Relaxed structures from a DFT study of these cases, among others:
- the reaction Ga(NMe2)2* + F* + HNMe2(g) → Ga(NMe2)3* + HF(g) at a top Ga atom (originally bonded to 5 F) on GaF3(01-12) at its fivefold site
- the reaction Ga(NMe2)3* → Ga vacancy + Ga(NMe2)3(g) at a top Ga atom (originally bonded to 5 F) on GaF3(01-12) at its fivefold site
- the reaction Ga* + 3 F* → Ga vacancy + GaF3(g) at a top Ga atom (originally bonded to 5 F) on GaF3(01-12) at its fivefold site
- the reaction Ga* + 3 F* + 3 HNMe2(g) → Ga vacancy + Ga(NMe2)3(g) + 3 HF(g) at a top Ga atom (originally bonded to 5 F) on GaF3(01-12) at its fivefold site
- the vacancy left by removing a top Ga atom (originally bonded to 5 F) and 3 F on GaF3(01-12) at its fivefold site
- the etch reaction GaF3(s) + 3 HNMe2(g) → Ga(NMe2)3(g) + 3 HF(g) of bulk GaF3 (R-3c)
- gaseous Ga(NMe2)3
- the reaction Ga(NMe2)2* + F* + Ga(NMe2)3(g) → Ga(NMe2)3* + GaF(NMe2)2(g) at a top Ga atom (originally bonded to 5 F) on GaF3(01-12) at its fivefold site

They can include metastable forms and reference structures, such as a clean host or a free molecule. Learned potentials proposed many of the starting structures, and made any amorphous part.

A slab (C6F141Ga48H18N3), relaxed in r2SCAN+rVV10 with the first 56 atoms held:
216
Lattice="14.2072 0 0 0.9766 14.1736 0 0 0 30" pbc="T T F"
F 6.819 0.623 6
F 13.922 0.623 6
F 3.511 4.167 6.001
F 10.614 4.166 6
F 7.306 7.71 6
F 14.411 7.71 6
F 3.999 11.253 6
F 11.103 11.253 6
F 2.131 0.551 7.268
F 9.235 0.551 7.268
F 4.355 1.89 7.332
F 11.459 1.89 7.331
F 5.927 4.095 7.269
F 13.031 4.095 7.268
F 1.047 5.433 7.332
F 8.151 5.433 7.331
F 2.62 7.638 7.269
F 9.723 7.638 7.268
F 4.843 8.977 7.332
F 11.947 8.977 7.331
F 6.415 11.182 7.269
F 13.519 11.181 7.269
F 1.536 12.52 7.332
F 8.639 12.52 7.331
Ga 0.254 0.226 7.605
Ga 7.357 0.226 7.605
Ga 4.05 3.77 7.606
Ga 11.153 3.77 7.605
Ga 0.742 7.313 7.606
Ga 7.846 7.313 7.605
Ga 4.538 10.857 7.606
Ga 11.642 10.857 7.605
Ga 3.792 0.278 8.02
Ga 10.896 0.278 8.02
Ga 0.484 3.821 8.02
Ga 7.588 3.821 8.02
Ga 4.28 7.365 8.02
Ga 11.384 7.365 8.02
Ga 0.973 10.908 8.02
Ga 8.076 10.908 8.02
F 7.137 2.047 8.249
F 14.241 2.047 8.249
F 2.252 3.317 8.225
F 9.355 3.317 8.225
F 3.829 5.591 8.25
F 10.933 5.591 8.249
F 6.048 6.86 8.226
F 13.151 6.86 8.225
F 7.626 9.134 8.249
F 14.729 9.134 8.25
F 2.74 10.403 8.226
F 9.844 10.403 8.225
F 4.318 12.678 8.249
F 11.421 12.678 8.249
F 6.536 13.947 8.225
F 13.639 13.947 8.225
F 12.174 10.524 9.443
F 4.586 3.439 9.455
F 11.648 3.465 9.508
F 1.239 7.031 9.512
F 8.322 7.027 9.508
F 5.067 10.533 9.464
F 1.761 14.065 9.464
F 8.855 14.064 9.457
F 3.404 0.878 9.71
F 10.514 0.87 9.708
F 7.241 4.431 9.708
F 14.334 4.399 9.714
F 10.996 7.942 9.711
F 3.938 8.007 9.695
F 7.686 11.495 9.712
F 14.779 11.562 9.685
F 5.759 0.882 10.843
F 8.128 2.231 10.85
F 13.34 7.969 10.796
F 1.536 9.368 10.777
F 2.95 11.538 10.845
F 10.039 11.516 10.827
F 12.876 0.84 10.863
F 1.038 2.213 10.89
F 2.483 4.408 10.856
F 9.602 4.418 10.947
F 4.842 5.791 10.88
F 5.292 12.878 10.877
F 12.397 12.86 10.862
F 11.935 5.751 10.97
F 6.258 7.986 10.963
F 8.593 9.324 10.962
Ga 0.475 0.451 11.21
Ga 7.569 0.47 11.198
Ga 4.282 4.012 11.199
Ga 4.743 11.1 11.201
Ga 11.843 11.084 11.177
Ga 11.407 3.978 11.321
Ga 8.072 7.54 11.312
Ga 0.935 7.587 11.335
Ga 4.493 7.57 11.45
Ga 1.19 11.068 11.41
Ga 11.12 0.45 11.466
Ga 4.019 0.479 11.47
Ga 0.739 4.014 11.487
Ga 7.841 4.008 11.464
Ga 11.652 7.553 11.476
Ga 8.299 11.114 11.476
F 9.309 0.026 11.819
F 3.746 2.299 11.845
F 13.167 3.502 11.818
F 6.023 3.57 11.79
F 0.423 5.808 11.849
F 2.746 7.117 11.801
F 9.838 7.081 11.796
F 11.328 9.4 11.805
F 6.484 10.706 11.844
F 13.592 10.704 11.812
F 7.998 12.945 11.824
F 2.215 0.051 11.852
F 10.835 2.241 11.858
F 7.512 5.82 11.853
F 4.22 9.403 11.863
F 0.95 12.904 11.86
F 0.656 8.294 12.94
F 11.439 11.756 12.949
F 7.164 1.114 12.961
F 14.259 1.061 13.005
F 3.919 4.638 12.974
F 4.344 11.748 12.979
F 11.182 4.415 13.146
F 7.699 8.104 13.119
F 4.528 0.121 13.243
F 11.671 0.104 13.245
F 1.233 3.575 13.245
F 8.358 3.634 13.208
F 12.284 7.334 13.227
F 1.763 10.776 13.206
F 8.852 10.864 13.234
F 4.955 7.258 13.289
F 10.118 8.408 13.938
F 9.556 1.075 14.345
F 6.301 4.567 14.315
F 1.83 5.88 14.341
F 13.837 11.686 14.341
F 8.578 6.027 14.442
F 6.728 11.757 14.382
F 2.439 1.043 14.464
F 4.9 2.415 14.452
F 9.151 13.144 14.501
Ga 7.752 0.762 14.65
F 12.027 2.409 14.61
Ga 4.523 4.225 14.633
F 5.378 9.566 14.592
Ga 4.953 11.365 14.647
Ga 11.997 11.396 14.624
Ga 0.624 0.857 14.702
F 13.446 4.745 14.701
F 12.289 9.6 14.682
F 1.969 13.166 14.747
Ga 8.512 7.861 14.823
Ga 1.445 11.395 14.911
Ga 11.32 0.703 15.044
Ga 11.6 4.203 15.021
Ga 8.062 4.261 15.023
Ga 1.136 4.398 15.036
F 11.05 5.997 14.984
Ga 11.568 7.772 14.974
Ga 4.27 0.691 15.079
H 14.65 7.32 15.091
Ga 4.993 7.699 15.081
Ga 8.51 11.406 15.074
F 9.808 3.672 15.318
F 3.264 10.934 15.309
F 6.114 0.252 15.364
F 7.557 2.393 15.44
F 2.96 3.726 15.437
H 14.165 8.982 15.374
F 8.065 9.592 15.359
F 10.365 11.003 15.425
F 13.221 0.352 15.477
F 0.548 2.507 15.487
F 4.541 5.868 15.503
F 4.772 13.013 15.459
F 11.961 13.01 15.451
F 6.74 7.46 15.574
C 14.27 8.012 15.841
F 3.744 8.264 16.144
F 9.847 7.825 16.182
N 12.95 7.549 16.377
H 2.152 6.66 16.496
F 0.879 10.908 16.478
F 7.629 4.78 16.645
F 10.751 1.046 16.667
F 3.88 1.242 16.693
H 0.762 8.12 16.668
F 8.092 11.944 16.684
N 0.942 4.947 16.937
N 11.893 4.45 16.987
H 12.878 2.571 17.186
Ga 13.347 5.74 17.179
H 10.42 5.994 17.215
H 12.495 9.479 17.155
C 1.997 5.948 17.293
H 2.936 5.422 17.462
C 12.563 8.45 17.511
C 12.199 3.208 17.746
H 9.876 4.38 17.665
C 10.721 5.065 17.688
H 0.444 3.031 17.764
H 2.151 3.451 17.818
H 11.279 2.652 17.898
C 1.138 3.841 17.926
H 11.604 8.144 17.925
H 1.719 6.457 18.22
H 13.319 8.402 18.293
H 12.629 3.46 18.718
H 10.999 5.258 18.727
H 1.009 4.237 18.935
F 13.401 6.091 18.922

A slab (C6F141Ga48H18N3), relaxed in r2SCAN+rVV10 with the first 56 atoms held:
216
Lattice="14.2072 0 0 0.9766 14.1736 0 0 0 30" pbc="T T F"
F 6.819 0.623 6
F 13.922 0.623 6
F 3.511 4.167 6.001
F 10.614 4.166 6
F 7.306 7.71 6
F 14.411 7.71 6
F 3.999 11.253 6
F 11.103 11.253 6
F 2.131 0.551 7.268
F 9.235 0.551 7.268
F 4.355 1.89 7.332
F 11.459 1.89 7.331
F 5.927 4.095 7.269
F 13.031 4.095 7.268
F 1.047 5.433 7.332
F 8.151 5.433 7.331
F 2.62 7.638 7.269
F 9.723 7.638 7.268
F 4.843 8.977 7.332
F 11.947 8.977 7.331
F 6.415 11.182 7.269
F 13.519 11.181 7.269
F 1.536 12.52 7.332
F 8.639 12.52 7.331
Ga 0.254 0.226 7.605
Ga 7.357 0.226 7.605
Ga 4.05 3.77 7.606
Ga 11.153 3.77 7.605
Ga 0.742 7.313 7.606
Ga 7.846 7.313 7.605
Ga 4.538 10.857 7.606
Ga 11.642 10.857 7.605
Ga 3.792 0.278 8.02
Ga 10.896 0.278 8.02
Ga 0.484 3.821 8.02
Ga 7.588 3.821 8.02
Ga 4.28 7.365 8.02
Ga 11.384 7.365 8.02
Ga 0.973 10.908 8.02
Ga 8.076 10.908 8.02
F 7.137 2.047 8.249
F 14.241 2.047 8.249
F 2.252 3.317 8.225
F 9.355 3.317 8.225
F 3.829 5.591 8.25
F 10.933 5.591 8.249
F 6.048 6.86 8.226
F 13.151 6.86 8.225
F 7.626 9.134 8.249
F 14.729 9.134 8.25
F 2.74 10.403 8.226
F 9.844 10.403 8.225
F 4.318 12.678 8.249
F 11.421 12.678 8.249
F 6.536 13.947 8.225
F 13.639 13.947 8.225
F 4.583 3.445 9.462
F 11.695 3.435 9.453
F 1.24 7.006 9.514
F 8.328 7.009 9.492
F 5.065 10.524 9.456
F 12.13 10.57 9.498
F 1.736 14.112 9.49
F 8.86 14.075 9.455
F 3.421 0.899 9.704
F 10.513 0.897 9.698
F 7.204 4.428 9.703
F 14.301 4.396 9.71
F 11.003 7.941 9.713
F 3.925 7.989 9.703
F 7.704 11.527 9.699
F 14.816 11.481 9.709
F 5.76 0.905 10.831
F 8.117 2.252 10.843
F 9.575 4.439 10.831
F 13.338 7.952 10.818
F 1.557 9.318 10.844
F 5.309 12.879 10.848
F 12.879 0.919 10.903
F 1.011 2.225 10.949
F 2.471 4.393 10.871
F 4.834 5.791 10.894
F 11.949 5.776 10.879
F 8.595 9.324 10.908
F 2.948 11.522 10.893
F 10.071 11.546 10.919
F 12.376 12.876 10.901
F 6.255 7.971 10.95
Ga 7.561 0.479 11.194
Ga 4.281 4.009 11.205
Ga 11.382 4.017 11.187
Ga 4.752 11.103 11.189
Ga 0.456 0.434 11.287
Ga 8.081 7.548 11.277
Ga 0.936 7.568 11.317
Ga 11.871 11.098 11.305
Ga 11.114 0.485 11.444
Ga 8.31 11.122 11.444
Ga 4.029 0.473 11.465
Ga 0.71 4 11.459
Ga 7.839 4.02 11.455
Ga 4.494 7.574 11.461
Ga 11.65 7.561 11.502
Ga 1.205 11.04 11.49
F 2.237 0.034 11.806
F 9.298 0.08 11.819
F 10.815 2.324 11.804
F 6.025 3.597 11.832
F 7.521 5.825 11.843
F 2.752 7.101 11.84
F 9.836 7.076 11.787
F 11.318 9.378 11.829
F 13.617 10.629 11.823
F 6.496 10.687 11.799
F 15.045 12.886 11.752
F 7.988 12.957 11.812
F 3.752 2.303 11.858
F 13.116 3.589 11.871
F 0.444 5.773 11.864
F 4.232 9.399 11.862
F 7.156 1.157 12.947
F 3.921 4.659 12.983
F 11.026 4.679 12.956
F 0.588 8.074 12.983
F 4.408 11.755 12.955
F 0.206 1.027 13.108
F 7.705 8.092 13.081
F 11.649 11.65 13.137
F 4.57 0.126 13.234
F 11.648 0.152 13.175
F 8.41 3.67 13.207
F 8.846 10.811 13.173
F 1.265 3.684 13.281
F 12.185 7.238 13.3
F 4.945 7.288 13.325
F 1.654 10.6 13.268
F 10.142 8.427 13.949
F 2.065 12.906 13.881
F 9.551 1.207 14.335
F 11.982 2.457 14.3
F 6.795 11.766 14.285
F 4.986 2.416 14.416
F 6.349 4.639 14.403
F 8.771 6.004 14.367
F 9.132 13.165 14.418
Ga 7.779 0.791 14.619
F 2.488 0.858 14.553
Ga 4.579 4.2 14.618
Ga 11.604 4.226 14.609
F 5.38 9.547 14.573
Ga 5.047 11.383 14.608
F 13.91 11.827 14.586
F 12.48 9.539 14.668
Ga 0.713 0.323 14.804
F 13.448 4.416 14.767
Ga 8.522 7.846 14.766
H 0.864 8.502 14.857
Ga 11.325 0.777 14.97
Ga 8.166 4.292 15.033
Ga 8.539 11.389 14.987
Ga 12.082 11.423 14.98
Ga 1.516 11.473 15.023
Ga 4.327 0.682 15.093
Ga 1.052 3.794 15.117
Ga 5.097 7.677 15.129
Ga 11.539 7.861 15.072
H 2.537 8.953 15.108
F 10.304 10.841 15.226
F 13.12 0.229 15.27
F 2.953 3.608 15.261
F 11.413 5.911 15.321
F 8.013 9.566 15.308
F 3.388 11.02 15.28
F 11.634 13.225 15.296
F 6.183 0.288 15.388
F 7.628 2.453 15.419
F 9.993 3.78 15.372
F 4.38 5.876 15.411
F 6.837 7.3 15.502
F 4.937 12.999 15.502
F 0.586 2.1 15.619
C 1.592 8.773 15.616
H 14.092 6.8 15.753
F 9.779 7.74 16.15
F 1.807 13.099 16.171
H 1.752 7.969 16.331
N 1.147 10.012 16.331
F 1.171 4.946 16.412
F 11.068 1.393 16.599
F 7.812 4.852 16.648
F 4.303 8.235 16.566
F 8.175 11.923 16.619
F 4.021 1.323 16.689
C 13.609 6.84 16.723
N 12.579 7.918 16.762
H 13.14 5.881 16.921
N 12.429 11.209 16.941
H 14.07 12.583 16.998
Ga 13.538 9.635 17.079
H 3.057 10.214 17.267
H 10.588 10.212 17.392
H 14.355 7.005 17.501
C 2.011 10.219 17.548
C 13.175 12.341 17.561
H 12.543 13.229 17.589
H 10.581 11.944 17.687
H 11.248 6.669 17.843
C 11.19 11.041 17.753
C 11.755 7.623 17.979
H 1.754 11.165 18.022
H 11.008 8.39 18.149
H 1.834 9.414 18.258
H 13.453 12.072 18.583
H 12.422 7.573 18.838
F 13.832 9.457 18.825
H 11.467 10.868 18.796
